Relaxed point defects in LaAl2 (I41/amd)

Each is one defect in a periodic cell, named by the atoms that it adds and removes. Nearby atoms may have rearranged, and its site needn't be the most stable one. Unless it was free, the lattice is the bulk crystal's, which may come from another functional.

One interstitial H atom (Al8HLa4), relaxed in r2SCAN with the lattice free:
13
Lattice="-4.4728 4.4218 0.001 8.9463 0.0007 -0.0007 -6.7086 6.6315 -7.7492" pbc="T T T"
La 2.243 6.602 -7.677
Al -4.437 8.837 -6.498
Al 0.054 8.788 -6.509
H -6.288 6.6 -5.176
Al -4.46 6.597 -5.175
Al -0.127 6.606 -5.173
La -2.25 4.324 -3.944
La 2.219 4.458 -3.946
Al -4.456 6.585 -2.571
Al -0.021 6.619 -2.598
Al 2.237 2.192 -1.31
Al 6.705 2.163 -1.323
La -0.026 4.391 -0.015
